Relaxed crystal structures

ScVCl6 (C2/c), relaxed in r2SCAN+U+rVV10:
{"group": "C2/c", "cell": {"a": 6.187, "b": 10.748, "c": 11.713, "beta": 90.5}, "sites": [["Sc", "4e", 0, 0.1673, 0.25], ["V", "4e", 0, 0.4998, 0.25], ["Cl", "8f", 0.144, 0.3385, 0.3699], ["Cl", "8f", 0.1697, 0.3468, 0.8681], ["Cl", "8f", 0.1859, 0.0063, 0.3675]]}

Ti2VCl6 (C2/m), relaxed in r2SCAN+U+rVV10:
{"group": "C2/m", "cell": {"a": 18.938, "b": 3.683, "c": 5.796, "beta": 89.51}, "sites": [["V", "2a", 0, 0, 0], ["Ti", "4i", 0.3344, 0, -0.0007], ["Cl", "4i", 0.1085, 0, 0.2421], ["Cl", "4i", 0.7782, 0, 0.2429], ["Cl", "4i", 0.4474, 0, 0.2378]]}
